Relaxed surfaces of SrPdF5 (C2/c)

Miller indices refer to the conventional cell with roughly a = 9.7 Å, b = 6.6 Å, c = 8.5 Å, beta = 116.2°. A slab's termination, or an adsorbate's site, needn't be the most stable one. Unless it was free, the lattice is the bulk crystal's, which may come from another functional.

A (11-2) slab (30 F, 6 Pd and 6 Sr atoms), relaxed in r2SCAN:
42
Lattice="5.802 0 0 -1.0971 11.5404 0 0 0 25.5224" pbc="T T F"
F 1.018 1.18 7.95
F 3.765 10.507 8.046
F 3.978 4.49 8.332
F 3.848 7.217 8.951
Sr 2.477 2.809 9.117
Pd 5.216 5.811 9.073
F 0.809 4.445 9.183
F 0.414 10.356 9.242
Pd 0.052 0.077 9.26
F 4.387 1.316 9.285
Sr 2.327 8.916 9.401
F 0.66 7.14 9.922
F 1.022 1.158 10.568
F 3.843 10.568 10.647
F 4.591 5.173 11.294
F 2.744 2.91 11.566
F 1.967 8.62 11.804
Sr 0.366 6.798 12.421
F 2.22 5.304 12.738
F 4.569 8.513 12.676
F 5.232 2.897 12.784
Pd 3.726 4.101 12.761
Pd 3.177 9.871 12.761
F 1.786 11.228 12.846
Sr 1.284 1.403 13.101
F 4.388 11.122 13.718
F 4.708 5.291 13.956
F 2.86 3.028 14.228
F 2.511 9.173 14.875
F 0.627 7.043 14.954
F 0.989 1.061 15.6
Sr 4.027 10.825 16.122
F 3.064 6.885 16.237
F 0.841 3.756 16.34
Pd 1.598 8.124 16.262
F 0.138 9.385 16.281
Pd 2.235 2.39 16.449
Sr 4.974 5.392 16.406
F 3.604 0.984 16.571
F 3.474 3.711 17.191
F 2.59 9.235 17.476
F 0.632 7.021 17.573

A (100) slab (50 F, 10 Pd and 10 Sr atoms), relaxed in r2SCAN:
70
Lattice="6.5752 0 0 0 8.4047 0 0 0 36.4189" pbc="T T F"
F 1.12 4.773 8.231
F 1.143 7.666 8.243
F 6.565 2.004 9.322
F 4.955 4.376 9.345
F 4.971 8.045 9.367
Sr 2.985 6.206 9.551
Pd 0.32 4.127 9.843
Pd 0.341 8.297 9.861
Sr 4.241 1.997 10.23
F 2.259 0.174 10.341
F 2.238 3.849 10.305
F 0.64 6.213 10.486
F 6.079 3.504 11.545
F 6.139 0.5 11.576
F 3.529 6.234 11.893
F 3.135 2.114 12.247
F 1.334 6.039 13.649
Pd 3.301 6.265 13.816
Sr 6.289 4.16 13.913
Sr 0.296 8.381 13.9
F 2.795 8.37 13.934
F 5.243 1.843 14.023
F 3.784 4.168 14.009
F 5.266 6.491 13.976
Pd 3.279 2.068 14.148
F 1.31 2.291 14.235
F 3.102 6.286 15.731
F 3.401 2.028 16.065
F 6.378 4.333 16.289
F 6.571 8.229 16.274
Sr 3.604 6.27 18.043
F 0.482 2.069 18.089
F 1.962 4.388 18.074
F 4.612 0.187 18.208
Pd 0 4.17 18.209
F 1.964 8.154 18.211
Pd 0 8.373 18.209
F 4.614 3.953 18.345
F 6.093 6.272 18.33
Sr 2.971 2.071 18.376
F 0.004 0.112 20.145
F 0.197 4.008 20.13
F 3.175 6.313 20.354
F 3.473 2.055 20.688
F 5.265 6.05 22.184
Pd 3.296 6.273 22.271
F 1.309 1.85 22.443
F 2.791 4.173 22.41
F 1.332 6.498 22.396
Sr 0.286 4.181 22.506
F 3.78 8.376 22.485
Sr 6.279 8.364 22.519
Pd 3.274 2.076 22.602
F 5.241 2.302 22.77
F 3.441 6.227 24.172
F 3.046 2.107 24.526
F 0.436 7.841 24.843
F 0.496 4.837 24.874
F 5.935 2.128 25.933
F 4.338 4.492 26.114
F 4.316 8.167 26.078
Sr 2.335 6.344 26.188
Pd 6.234 0.043 26.558
Pd 6.255 4.214 26.576
Sr 3.591 2.135 26.868
F 1.604 0.296 27.052
F 1.62 3.965 27.074
F 0.01 6.337 27.097
F 5.432 0.675 28.176
F 5.455 3.568 28.188

A (311) slab (50 F, 10 Pd and 10 Sr atoms, net moment 0.6 μB), relaxed in r2SCAN with the first 23 atoms held:
70
Lattice="10.6711 0 0 4.4161 10.0314 0 0 0 26.4233" pbc="T T F"
F 9.991 7.476 11.184
Pd 3.662 6.688 11.631
F 10.218 1.124 12.13
F 8.004 5.901 12.079
F 5.03 5.187 12.342
Sr 10.464 5.3 12.288
F 12.945 5.445 12.294
F 10.977 9.784 12.301
Pd 6.972 4.348 12.739
F 8.913 3.508 13.136
F 11.67 3.25 13.183
Sr 3.48 3.395 13.189
F 7.383 8.942 13.177
F 3.725 7.571 13.348
F 5.94 2.795 13.399
Pd 10.281 2.007 13.846
F 3.952 1.219 14.294
F 10.582 6.475 14.345
Sr 6.412 0.619 14.503
F 8.893 0.764 14.509
F 6.925 5.103 14.515
F 0.979 0.506 14.556
Pd 7.336 9.698 14.954
F 6.403 4.303 7.445
F 3.431 0.32 7.829
Sr 5.172 6.189 8.079
F 4.326 8.346 8.179
F 9.833 1.799 8.486
F 2.063 2.512 8.622
F 11.098 8.297 8.774
F 4.859 2.36 8.871
Sr 7.383 2.805 8.858
F 7.032 6.641 9.261
Pd 3.384 1.283 9.434
Pd 10.977 3.16 9.369
F 7.702 0.532 9.838
F 3.702 5.795 9.927
Sr 14.526 9.803 9.88
F 9.326 3.914 10.047
F 1.933 0.134 10.057
F 9.045 10.011 10.207
F 11.856 4.539 10.311
Pd 11.054 9.021 10.507
F 6.833 3.575 10.996
F 5.057 7.928 11.031
Sr 7.558 8.057 10.959
F 12.925 8.112 10.956
F 3.314 2.236 11.129
F 12.035 8.607 15.236
F 9.184 8.836 15.339
F 3.456 4.349 15.398
Sr 14.495 8.8 15.424
F 10.297 2.902 15.585
F 6.362 8.12 15.645
Pd 10.679 7.443 16.044
F 6.923 1.736 16.496
F 4.465 6.737 16.604
F 2.846 0.409 16.68
Sr 6.892 5.834 16.68
F 12.321 6.008 16.801
F 9.342 6.19 16.859
F 9.094 0.059 17.256
Pd 3.42 5.227 17.284
Pd 8.567 1.913 17.503
Sr 10.754 4.215 17.481
F 8.229 3.89 17.653
F 10.809 8.336 17.695
F 5.158 4.596 17.876
F 2.383 3.845 18.134
F 10.168 2.214 18.574

A (20-1) slab (30 F, 6 Pd and 6 Sr atoms), relaxed in r2SCAN with the first 14 atoms held:
42
Lattice="6.5752 0 0 -3.2876 7.6184 0 0 0 29.0036" pbc="T T F"
F 0.089 0.251 12.433
F 0.465 3.083 12.838
Sr 2.981 3.083 12.838
F 0.089 5.914 13.242
F 4.611 1.495 13.838
Pd 0 1.346 14.021
F 1.964 1.198 14.204
F 3.198 4.397 14.8
Sr 0.306 7.228 15.204
F 2.823 7.228 15.204
F -0.089 2.441 15.609
F -1.324 5.641 16.204
Pd 3.288 5.492 16.387
F 1.324 5.343 16.571
F 3.381 1.887 7.828
F -0.412 6.825 8.071
F 3.839 4.96 8.8
Sr 5.094 3.125 8.995
F 1.17 0.927 9.226
Pd 3.075 0.626 9.267
F 5.026 0.444 9.369
F 0.496 3.889 9.998
Sr 3.527 6.587 10.376
F 3.361 2.121 10.549
F -0.504 6.928 10.698
F -1.76 4.484 11.475
Pd 0.198 4.888 11.633
F 2.147 5.135 11.744
F 3.352 0.706 17.331
F 3.852 3.659 17.403
Sr -0.192 3.886 17.803
F 3.213 6.654 17.901
F 1.601 2.263 18.643
Pd 3.581 2.071 18.738
F 5.549 1.774 18.8
F -1.02 5.93 19.126
Sr 0.743 0.206 19.691
F 1.252 4.676 19.655
Pd 0.648 6.444 20.04
F 3.854 3.356 20.081
F 3.149 0.628 20.322
F 2.287 6.967 20.974

A (201) slab (40 F, 8 Pd and 8 Sr atoms), relaxed in r2SCAN with the first 21 atoms held:
56
Lattice="6.5752 0 0 -3.2876 11.3554 0 0 0 27.9219" pbc="T T F"
Sr -0.306 6.153 11.692
F 3.752 6.153 11.692
F 0.089 1.353 12.283
F 1.324 7.864 12.463
Pd 3.288 8.099 12.486
F -1.324 8.334 12.509
F 3.198 3.489 12.688
Sr 0.306 10.044 13.28
F 2.823 10.044 13.28
F -0.089 5.244 13.871
F 1.964 0.4 14.051
Pd 0 0.634 14.074
F 4.611 0.869 14.096
F 3.377 7.38 14.276
F 0.465 2.58 14.867
Sr 2.981 2.58 14.867
F 0.089 9.135 15.459
F 4.611 4.29 15.638
Pd 0 4.525 15.661
F 1.964 4.76 15.684
F 3.198 11.271 15.864
F -2.451 8.732 7.834
F 0 10.042 8.048
F 2.073 1.5 8.054
Pd -0.759 8.326 8.734
Sr 2.366 9.832 8.927
F 4.883 0.9 8.99
F 3.178 4.728 9.08
Pd 2.925 0.421 9.367
F -1.316 6.66 9.472
F 0.936 7.963 9.63
F -2.269 11.297 9.785
Sr 0.211 2.289 10.036
F 2.686 2.164 10.487
F 3.345 8.849 10.743
F 5.199 3.95 10.824
F 0.462 10.678 10.795
Pd 3.221 4.199 10.879
F 1.236 4.404 10.926
F -0.369 6.47 16.534
Sr 3.668 6.546 16.464
F 2.074 8.314 17.235
Pd 0.091 8.46 17.279
F 2.8 2.074 17.405
F -1.884 8.679 17.381
F 0.048 3.809 17.462
F 0.592 10.657 17.495
Sr 3.107 10.436 18.073
F 5.394 1.375 18.336
F 3.087 5.443 18.431
Pd 3.615 0.803 18.752
Sr 1.816 3.716 18.96
F 1.791 0.218 19.098
F 0.108 7.83 19.063
F 1.231 10.951 19.948
F 3.345 2.277 20.061

A (210) slab (60 F, 12 Pd and 12 Sr atoms), relaxed in r2SCAN with the first 32 atoms held:
84
Lattice="8.4047 0 0 4.1864 15.7022 0 0 0 27.7111" pbc="T T F"
F 8.599 10.985 11.828
F 3.944 11.059 11.941
F 6.506 2.598 12.177
F 1.851 2.672 12.291
F 2.088 5.409 12.728
F 6.272 9.767 12.703
Sr 4.178 1.783 12.79
F 6.29 5.259 12.825
Pd 4.17 9.378 12.957
Pd 8.373 9.378 12.957
Sr 8.381 1.27 13.125
F 10.455 13.496 13.09
F 10.474 8.988 13.211
F 6.253 13.346 13.187
F 2.303 0.381 13.624
F 6.054 0.455 13.737
F 4.396 7.696 13.974
F 8.147 7.77 14.087
F 8.384 10.506 14.524
F 4.163 14.864 14.5
Sr 2.069 6.881 14.586
F 4.181 10.357 14.622
Pd 6.264 14.475 14.754
Pd 10.466 14.475 14.754
F 4.16 2.891 14.886
Sr 6.272 6.368 14.921
F 8.362 2.742 14.984
F 8.365 14.086 15.008
F 8.599 5.479 15.421
F 3.944 5.553 15.534
F 10.692 12.794 15.77
F 6.038 12.868 15.884
F 4.299 15.481 8.109
F 8.211 15.47 8.105
Sr 2.066 1.011 8.833
F 8.793 12.741 9.15
F 3.762 12.748 9.187
F 2.011 3.229 9.508
F 6.267 3.295 9.506
F 6.255 14.125 9.681
Pd 8.365 14.531 9.811
Pd 4.149 14.558 9.827
Sr 8.312 6.605 9.853
F 2.14 5.881 9.995
F 6.113 5.935 10.059
F 10.456 14.76 10.147
F 3.667 0.59 10.63
F 0.458 0.601 10.667
F 8.349 4.565 10.994
Pd 2.077 4.291 11.148
Pd 6.236 4.264 11.129
Sr 10.478 12.376 11.073
F 8.367 8.325 11.322
F 4.16 8.455 11.306
F 4.164 3.819 11.394
Sr 6.223 12.021 11.368
F 8.285 13.604 11.502
F 4.223 13.673 11.538
F 6.352 10.249 16.209
F 10.414 10.18 16.173
F 6.286 4.332 16.317
Sr 8.414 11.832 16.343
F 10.477 15.397 16.405
F 6.269 15.528 16.389
Pd 4.214 3.886 16.582
Pd 8.373 3.859 16.564
Sr 4.159 11.477 16.638
F 2.101 3.585 16.717
F 9.992 7.55 17.044
F 6.783 7.561 17.081
F 4.18 9.093 17.565
F 4.337 2.215 17.652
F 8.31 2.27 17.717
Sr 2.138 1.546 17.858
Pd 6.272 9.322 17.9
Pd 10.487 9.294 17.884
F 8.382 9.728 18.03
F 4.183 4.855 18.206
F 8.439 4.921 18.203
F 10.875 11.105 18.524
F 5.844 11.112 18.561
Sr 8.384 7.14 18.878
F 6.425 8.383 19.606
F 10.337 8.372 19.602

A (11-1) slab (60 F, 12 Pd and 12 Sr atoms), relaxed in r2SCAN with the first 34 atoms held:
84
Lattice="8.2975 0 0 -1.3692 11.5229 0 0 0 30.2784" pbc="T T F"
F 3.383 5.416 12.043
F 2.699 11.177 12.043
Pd 5.109 1.16 12.659
Pd 4.424 6.921 12.659
F 6.15 2.665 13.276
F 5.465 8.426 13.276
F 1.279 3.23 13.505
F 0.594 8.992 13.505
F 6.024 0.014 13.988
F 5.339 5.776 13.988
Sr 7.443 4.46 14.13
Sr 6.758 10.221 14.13
F 3.699 1.496 14.25
F 3.014 7.257 14.25
F 0.95 0.72 14.658
F 0.266 6.482 14.658
Pd 1.921 2.319 15.139
Pd 1.236 8.08 15.139
F 2.891 3.918 15.621
F 2.206 9.679 15.621
F 0.142 3.142 16.029
F -0.542 8.903 16.029
Sr 4.696 0.178 16.148
Sr 4.012 5.94 16.148
F 6.115 4.624 16.29
F 5.43 10.385 16.29
F 2.562 1.408 16.773
F 1.878 7.169 16.773
F 5.989 1.973 17.003
F 5.304 7.735 17.003
Pd 7.03 3.479 17.619
Pd 6.345 9.24 17.619
F -0.227 4.984 18.235
F -0.911 10.745 18.235
F 5.37 0.186 7.858
F 7.859 1.076 8.629
F 6.777 6.686 8.593
F 3.393 1.801 8.675
Pd 2.294 11.331 8.662
F 2.745 9.389 8.961
Sr 5.784 2.096 9.223
F 0.574 4.898 9.172
Sr 4.622 7.789 9.214
F 3.601 5.651 9.29
F 0.547 10.789 9.418
F 6.055 9.955 9.675
F 6.335 4.33 9.836
Pd 7.498 5.815 10.141
Pd 0.07 0.084 10.213
Sr 2.401 3.851 10.502
F 0.367 7.299 10.464
F 1.003 1.721 10.743
F 6.571 0.782 11.138
F 6.06 6.735 11.099
Sr 1.389 9.358 11.215
F 4.295 2.339 11.269
F 3.503 8.088 11.36
F -0.08 4.94 11.708
F -0.709 10.616 11.834
F 2.496 11.306 18.444
F 3.237 5.46 18.57
F 7.951 2.312 18.919
F 7.159 8.06 19.01
Sr 1.768 1.042 19.063
F 4.883 9.618 19.14
F 5.394 3.665 19.179
F 2.153 8.679 19.535
F 2.79 3.101 19.814
Sr 0.756 6.548 19.777
Pd 3.956 4.584 20.137
Pd 3.087 10.316 20.066
F 5.119 6.069 20.442
F 5.399 0.444 20.603
F 1.24 11.133 20.86
F -0.445 4.749 20.988
Sr 6.833 2.61 21.064
F 2.583 5.501 21.106
Sr 5.67 8.304 21.056
F 0.412 1.011 21.317
F -0.236 8.598 21.603
F 3.595 9.324 21.65
Pd -0.506 10.591 21.616
F 4.677 3.714 21.685
F 6.084 10.214 22.421

A (11-2) slab with CO added as an adsorbate (1 C, 30 F, 1 O, 6 Pd and 6 Sr atoms), relaxed in r2SCAN with the first 28 atoms held:
44
Lattice="5.802 0 0 -1.0971 11.5404 0 0 0 25.5224" pbc="T T F"
F 1.007 1.191 6.701
F 3.761 10.513 6.796
F 3.97 4.497 7.081
F 3.833 7.223 7.69
Pd 5.205 5.822 7.822
Sr 2.466 2.819 7.868
F 0.801 4.46 7.94
Pd 0.042 0.087 8.012
F 4.374 1.321 8.032
F 0.408 10.37 7.997
Sr 2.318 8.926 8.149
F 0.644 7.155 8.671
F 1.008 1.172 9.32
F 3.835 10.575 9.398
F 4.586 5.179 10.044
F 2.75 2.905 10.318
F 1.987 8.602 10.552
Sr 0.366 6.798 11.171
F 4.59 8.533 11.436
F 5.239 2.906 11.538
Pd 3.726 4.101 11.511
F 2.213 5.295 11.485
Pd 3.177 9.871 11.511
F 1.765 11.208 11.586
Sr 1.284 1.403 11.851
F 4.368 11.14 12.47
F 4.702 5.296 12.705
F 2.865 3.022 12.978
F 2.524 9.156 13.618
F 0.681 6.988 13.696
F 0.965 1.103 14.331
F 0.102 9.347 14.923
Sr 4.026 10.847 14.893
Pd 1.587 8.125 15.001
F 0.856 3.795 15.081
F 3.08 6.918 15.068
Pd 2.22 2.402 15.208
Sr 4.962 5.398 15.154
F 3.548 0.963 15.365
F 3.479 3.7 15.96
F 2.502 9.293 16.223
F 0.595 7.046 16.318
C -0.057 11.352 17.296
O 0.699 11.456 18.119

A (11-2) slab with CO added as an adsorbate (1 C, 30 F, 1 O, 6 Pd and 6 Sr atoms), relaxed in r2SCAN with the first 28 atoms held:
44
Lattice="5.802 0 0 -1.0971 11.5404 0 0 0 25.5224" pbc="T T F"
F 1.007 1.191 6.701
F 3.761 10.513 6.796
F 3.97 4.497 7.081
F 3.833 7.223 7.69
Pd 5.205 5.822 7.822
Sr 2.466 2.819 7.868
F 0.801 4.46 7.94
Pd 0.042 0.087 8.012
F 4.374 1.321 8.032
F 0.408 10.37 7.997
Sr 2.318 8.926 8.149
F 0.644 7.155 8.671
F 1.008 1.172 9.32
F 3.835 10.575 9.398
F 4.586 5.179 10.044
F 2.75 2.905 10.318
F 1.987 8.602 10.552
Sr 0.366 6.798 11.171
F 4.59 8.533 11.436
F 5.239 2.906 11.538
Pd 3.726 4.101 11.511
F 2.213 5.295 11.485
Pd 3.177 9.871 11.511
F 1.765 11.208 11.586
Sr 1.284 1.403 11.851
F 4.368 11.14 12.47
F 4.702 5.296 12.705
F 2.865 3.022 12.978
F 2.102 9.443 13.674
F 0.607 7.011 13.752
F 3.401 7.061 14.072
F 1.199 0.869 14.405
F 0.599 3.472 14.694
Sr 3.753 11.029 14.84
F -0.587 9.265 14.95
Pd 1.245 8.355 15.061
Pd 2.184 2.439 15.172
Sr 5.106 5.296 15.164
C 2.876 7.376 15.281
F 3.756 1.385 15.652
F 3.13 4.066 15.763
F 1.968 9.705 16.242
O 3.37 6.987 16.277
F 0.449 7.125 16.37
